Relaxed structures from a DFT study of atomic Cl adsorbed on Ni/Si-terminated NiSi(111) precovered with 10.4 O per nm²

They can include metastable forms and reference structures, such as a clean host or a free molecule. Learned potentials proposed many of the starting structures, and made any amorphous part.

A slab (ClNi42O12Si48), relaxed in rev-vdW-DF2 with the first 51 atoms held:
103
Lattice="12.2077 0 0 -3.6401 9.4845 0 0 0 25" pbc="T T F"
Si 10.925 0.632 6
Si 5.643 3.794 6
Si 0.36 6.955 6
Ni 10.224 2.833 6.214
Ni 4.942 5.995 6.214
Ni -0.341 9.156 6.214
Si 5.426 0.475 6.349
Si 0.144 3.637 6.349
Si 7.069 6.798 6.349
Si 1.746 1.488 6.425
Si 8.671 4.65 6.425
Si 3.389 7.811 6.425
Ni 3.874 2.291 6.56
Ni -1.409 5.453 6.56
Ni 5.516 8.614 6.56
Si 8.455 1.331 6.774
Si 3.172 4.492 6.774
Si -2.11 7.654 6.774
Ni 6.365 2.25 7.511
Ni 1.083 5.412 7.511
Ni 8.008 8.573 7.511
Ni -0.119 1.743 7.78
Ni 6.806 4.905 7.78
Ni 1.523 8.066 7.78
Si 9.998 2.662 8.517
Si 4.716 5.824 8.517
Si -0.567 8.985 8.517
Ni 2.372 1.702 8.731
Ni 9.297 4.863 8.731
Ni 4.015 8.025 8.731
Si 6.102 0.357 8.942
Si 4.499 2.505 8.866
Si 0.82 3.518 8.942
Si -0.783 5.667 8.866
Si 7.745 6.68 8.942
Si 6.142 8.828 8.866
Ni 8.229 1.16 9.077
Ni 2.947 4.321 9.077
Ni -2.336 7.483 9.077
Si 0.603 0.2 9.291
Si 7.528 3.361 9.291
Si 2.246 6.522 9.291
Ni 10.721 1.119 10.028
Ni 5.438 4.28 10.028
Ni 0.156 7.441 10.028
Ni 4.236 0.612 10.296
Ni -1.046 3.773 10.296
Ni 5.879 6.934 10.296
Si 2.147 1.531 11.033
Si 9.072 4.692 11.033
Si 3.789 7.854 11.033
Ni 8.356 6.851 11.234
Ni 6.705 0.538 11.302
Si 5.193 2.383 11.305
Ni 1.386 3.776 11.275
Si 8.863 1.322 11.371
Si 3.536 4.55 11.415
Si -0.12 5.566 11.422
Ni 0.434 0 11.543
Si -1.76 7.631 11.459
Si 6.942 8.648 11.531
Ni 7.378 3.143 11.56
Ni 2.065 6.375 11.585
Si -0.319 2.202 11.781
Si 1.257 8.545 11.778
Si 6.675 5.467 11.858
Ni 4.551 6.267 12.432
Ni 9.771 3.066 12.599
Ni -0.838 9.406 12.596
Ni 3.187 2.699 12.682
Ni 5.041 8.851 12.663
Ni 5.408 3.971 12.94
Ni -1.995 5.658 12.861
Ni 4.997 1.164 13.201
Ni 0.608 5.883 13.533
Si 1.266 3.174 13.61
Si 6.856 0.164 13.787
Si 7.296 3.086 13.84
Si 9.386 1.14 13.877
Si 2.749 6.66 13.918
Si -0.981 7.388 13.905
Ni 7.204 8.906 13.918
Ni -0.664 1.877 13.963
Ni 1.032 8.364 13.964
Si -1.072 4.147 14.384
O 7.731 1.504 14.625
Si 1.784 0.15 14.716
O 2.952 8.223 14.686
O 0.158 0.364 14.798
Si 3.749 2.181 14.78
O 0.605 4.266 14.782
Si 4.678 4.853 14.909
Si 8.999 5.34 14.871
O 7.905 4.088 14.959
O 3.201 5.596 15.084
O -1.577 8.096 15.298
Si 6.726 7.21 15.45
O 2.664 1.239 15.63
O 5.725 5.901 15.611
O 8.252 6.574 15.629
O 4.379 3.395 15.726
O 10.302 4.685 15.716
Cl 6.332 8.37 17.12

A slab (ClNi42O12Si48), relaxed in rev-vdW-DF2 with the first 51 atoms held:
103
Lattice="12.2077 0 0 -3.6401 9.4845 0 0 0 25" pbc="T T F"
Si 10.925 0.632 6
Si 5.643 3.794 6
Si 0.36 6.955 6
Ni 10.224 2.833 6.214
Ni 4.942 5.995 6.214
Ni -0.341 9.156 6.214
Si 5.426 0.475 6.349
Si 0.144 3.637 6.349
Si 7.069 6.798 6.349
Si 1.746 1.488 6.425
Si 8.671 4.65 6.425
Si 3.389 7.811 6.425
Ni 3.874 2.291 6.56
Ni -1.409 5.453 6.56
Ni 5.516 8.614 6.56
Si 8.455 1.331 6.774
Si 3.172 4.492 6.774
Si -2.11 7.654 6.774
Ni 6.365 2.25 7.511
Ni 1.083 5.412 7.511
Ni 8.008 8.573 7.511
Ni -0.119 1.743 7.78
Ni 6.806 4.905 7.78
Ni 1.523 8.066 7.78
Si 9.998 2.662 8.517
Si 4.716 5.824 8.517
Si -0.567 8.985 8.517
Ni 2.372 1.702 8.731
Ni 9.297 4.863 8.731
Ni 4.015 8.025 8.731
Si 6.102 0.357 8.942
Si 4.499 2.505 8.866
Si 0.82 3.518 8.942
Si -0.783 5.667 8.866
Si 7.745 6.68 8.942
Si 6.142 8.828 8.866
Ni 8.229 1.16 9.077
Ni 2.947 4.321 9.077
Ni -2.336 7.483 9.077
Si 0.603 0.2 9.291
Si 7.528 3.361 9.291
Si 2.246 6.522 9.291
Ni 10.721 1.119 10.028
Ni 5.438 4.28 10.028
Ni 0.156 7.441 10.028
Ni 4.236 0.612 10.296
Ni -1.046 3.773 10.296
Ni 5.879 6.934 10.296
Si 2.147 1.531 11.033
Si 9.072 4.692 11.033
Si 3.789 7.854 11.033
Ni 8.354 6.847 11.204
Ni 6.699 0.544 11.289
Si 5.164 2.378 11.306
Ni 1.421 3.789 11.281
Si 8.848 1.345 11.362
Si -0.063 5.568 11.379
Si -1.759 7.638 11.424
Si 3.589 4.606 11.489
Si 6.944 8.669 11.479
Ni 0.437 0.013 11.564
Ni 7.352 3.146 11.567
Ni 2.12 6.377 11.613
Si -0.315 2.221 11.806
Si 6.655 5.417 11.804
Si 1.266 8.542 11.783
Ni 9.759 3.094 12.583
Ni -0.846 9.398 12.6
Ni 3.152 2.68 12.731
Ni -1.956 5.638 12.728
Ni 4.703 6.386 12.663
Ni 5.053 8.865 12.657
Ni 5.341 3.93 12.954
Ni 5.023 1.139 13.202
Ni 0.612 5.856 13.507
Si 1.222 3.238 13.636
Ni 7.306 9.038 13.741
Si 6.871 0.097 13.809
Si 9.372 1.186 13.835
Si -0.991 7.355 13.848
Si 7.17 3.015 13.86
Ni -0.735 1.982 13.999
Si 2.769 6.608 13.961
Ni 1.009 8.346 13.972
Si -1.151 4.246 14.401
O 7.713 1.478 14.632
Si 8.839 5.394 14.559
Si 1.676 0.049 14.682
O 7.782 6.654 14.724
Si 6.1 6.825 14.692
O 2.883 8.176 14.738
O 0.106 0.451 14.812
Si 3.672 1.964 14.788
O 0.517 4.295 14.842
O 7.907 4.051 14.871
Si 4.49 4.578 14.969
O 3.071 5.445 15.093
O -1.815 7.95 15.178
O 2.623 1.013 15.648
O 10.129 4.972 15.591
O 5.596 5.567 15.675
O 4.204 3.163 15.806
Cl 5.916 8.431 16.093

A slab (ClNi42O12Si48), relaxed in rev-vdW-DF2 with the first 51 atoms held:
103
Lattice="12.2077 0 0 -3.6401 9.4845 0 0 0 25" pbc="T T F"
Si 10.925 0.632 6
Si 5.643 3.794 6
Si 0.36 6.955 6
Ni 10.224 2.833 6.214
Ni 4.942 5.995 6.214
Ni -0.341 9.156 6.214
Si 5.426 0.475 6.349
Si 0.144 3.637 6.349
Si 7.069 6.798 6.349
Si 1.746 1.488 6.425
Si 8.671 4.65 6.425
Si 3.389 7.811 6.425
Ni 3.874 2.291 6.56
Ni -1.409 5.453 6.56
Ni 5.516 8.614 6.56
Si 8.455 1.331 6.774
Si 3.172 4.492 6.774
Si -2.11 7.654 6.774
Ni 6.365 2.25 7.511
Ni 1.083 5.412 7.511
Ni 8.008 8.573 7.511
Ni -0.119 1.743 7.78
Ni 6.806 4.905 7.78
Ni 1.523 8.066 7.78
Si 9.998 2.662 8.517
Si 4.716 5.824 8.517
Si -0.567 8.985 8.517
Ni 2.372 1.702 8.731
Ni 9.297 4.863 8.731
Ni 4.015 8.025 8.731
Si 6.102 0.357 8.942
Si 4.499 2.505 8.866
Si 0.82 3.518 8.942
Si -0.783 5.667 8.866
Si 7.745 6.68 8.942
Si 6.142 8.828 8.866
Ni 8.229 1.16 9.077
Ni 2.947 4.321 9.077
Ni -2.336 7.483 9.077
Si 0.603 0.2 9.291
Si 7.528 3.361 9.291
Si 2.246 6.522 9.291
Ni 10.721 1.119 10.028
Ni 5.438 4.28 10.028
Ni 0.156 7.441 10.028
Ni 4.236 0.612 10.296
Ni -1.046 3.773 10.296
Ni 5.879 6.934 10.296
Si 2.147 1.531 11.033
Si 9.072 4.692 11.033
Si 3.789 7.854 11.033
Ni 6.689 0.526 11.271
Ni 1.452 3.733 11.281
Ni 8.366 6.883 11.266
Si 8.826 1.359 11.358
Si -0.003 5.552 11.354
Si 5.22 2.294 11.457
Ni 7.342 3.156 11.547
Si 3.586 4.519 11.501
Ni -3.228 9.431 11.495
Ni 2.111 6.327 11.569
Si 6.84 8.678 11.578
Si -0.309 2.145 11.742
Si -1.701 7.575 11.655
Si 1.233 8.502 11.769
Si 6.612 5.572 11.937
Ni 9.796 3.064 12.52
Ni 4.535 6.373 12.528
Ni -0.795 9.393 12.483
Ni -1.775 5.522 12.665
Ni 3.288 2.494 12.753
Ni 4.857 9.021 12.781
Ni 5.374 3.967 12.953
Si 1.258 3.064 13.549
Ni 8.205 5.108 13.467
Ni 0.694 5.224 13.48
Si 2.684 9.325 13.565
Ni 1.205 7.653 13.792
Si 9.308 1.315 13.94
Si 7.341 3.203 13.882
Ni 7.09 9.032 13.928
Ni -0.635 1.792 13.971
Si -1.128 3.94 14.219
Si 3.034 6.431 14.295
Si 5.234 7.54 14.38
Si -1.894 9.083 14.489
O 0.217 0.214 14.612
O 5.493 0.825 14.592
Si 3.93 1.452 14.686
O 8.048 2.024 14.829
Si -1.209 6.286 14.831
Si 4.505 4.117 15.041
O 3.086 4.99 15.117
O 0.379 6.59 15.081
O 6.645 7.241 15.186
O -2.111 7.588 15.192
O 2.853 0.423 15.417
O 3.94 7.399 15.401
Si 7.153 5.633 15.456
O -1.524 4.822 15.599
O 4.154 2.688 15.767
O 5.714 4.883 15.865
Cl 8.179 5.679 17.226

A slab (Ni42O12Si48), relaxed in rev-vdW-DF2 with the first 51 atoms held:
102
Lattice="12.2077 0 0 -3.6401 9.4845 0 0 0 25" pbc="T T F"
Si 10.925 0.632 6
Si 5.643 3.794 6
Si 0.36 6.955 6
Ni 10.224 2.833 6.214
Ni 4.942 5.995 6.214
Ni -0.341 9.156 6.214
Si 5.426 0.475 6.349
Si 0.144 3.637 6.349
Si 7.069 6.798 6.349
Si 1.746 1.488 6.425
Si 8.671 4.65 6.425
Si 3.389 7.811 6.425
Ni 3.874 2.291 6.56
Ni -1.409 5.453 6.56
Ni 5.516 8.614 6.56
Si 8.455 1.331 6.774
Si 3.172 4.492 6.774
Si -2.11 7.654 6.774
Ni 6.365 2.25 7.511
Ni 1.083 5.412 7.511
Ni 8.008 8.573 7.511
Ni -0.119 1.743 7.78
Ni 6.806 4.905 7.78
Ni 1.523 8.066 7.78
Si 9.998 2.662 8.517
Si 4.716 5.824 8.517
Si -0.567 8.985 8.517
Ni 2.372 1.702 8.731
Ni 9.297 4.863 8.731
Ni 4.015 8.025 8.731
Si 6.102 0.357 8.942
Si 4.499 2.505 8.866
Si 0.82 3.518 8.942
Si -0.783 5.667 8.866
Si 7.745 6.68 8.942
Si 6.142 8.828 8.866
Ni 8.229 1.16 9.077
Ni 2.947 4.321 9.077
Ni -2.336 7.483 9.077
Si 0.603 0.2 9.291
Si 7.528 3.361 9.291
Si 2.246 6.522 9.291
Ni 10.721 1.119 10.028
Ni 5.438 4.28 10.028
Ni 0.156 7.441 10.028
Ni 4.236 0.612 10.296
Ni -1.046 3.773 10.296
Ni 5.879 6.934 10.296
Si 2.147 1.531 11.033
Si 9.072 4.692 11.033
Si 3.789 7.854 11.033
Ni 8.361 6.855 11.247
Ni 6.702 0.544 11.284
Si 5.194 2.383 11.305
Ni 1.392 3.768 11.282
Si 8.862 1.326 11.353
Si 3.54 4.54 11.421
Si -0.108 5.561 11.425
Si -1.752 7.619 11.472
Ni -3.192 9.478 11.546
Ni 7.379 3.145 11.564
Ni 2.071 6.367 11.583
Si 6.956 8.664 11.559
Si -0.315 2.187 11.758
Si 1.269 8.543 11.774
Si 6.677 5.466 11.857
Ni 4.552 6.267 12.43
Ni 9.79 3.058 12.585
Ni 5.035 8.862 12.628
Ni -0.824 9.4 12.597
Ni 3.203 2.679 12.686
Ni -1.966 5.622 12.877
Ni 5.408 3.969 12.953
Ni 5.032 1.165 13.21
Ni 0.63 5.87 13.54
Si 1.289 3.148 13.608
Si 6.877 0.13 13.787
Si 9.386 1.146 13.843
Si 7.267 3.048 13.847
Ni -0.641 1.843 13.936
Si 2.772 6.648 13.931
Si -0.967 7.373 13.906
Ni 1.045 8.359 13.961
Ni 7.188 8.935 14.012
Si -1.014 4.089 14.386
O 7.742 1.478 14.624
Si 1.811 0.141 14.725
O 2.949 8.209 14.713
O 0.195 0.392 14.843
Si 3.776 2.163 14.789
O 0.658 4.248 14.785
Si 4.684 4.828 14.922
Si 9.061 5.24 14.881
O 7.927 4.027 14.96
O 3.227 5.599 15.114
Si 6.825 7.078 15.21
O -1.573 8.078 15.297
O 2.705 1.213 15.646
O 5.76 5.891 15.623
O 8.297 6.474 15.649
O 10.351 4.583 15.732
O 4.384 3.38 15.751
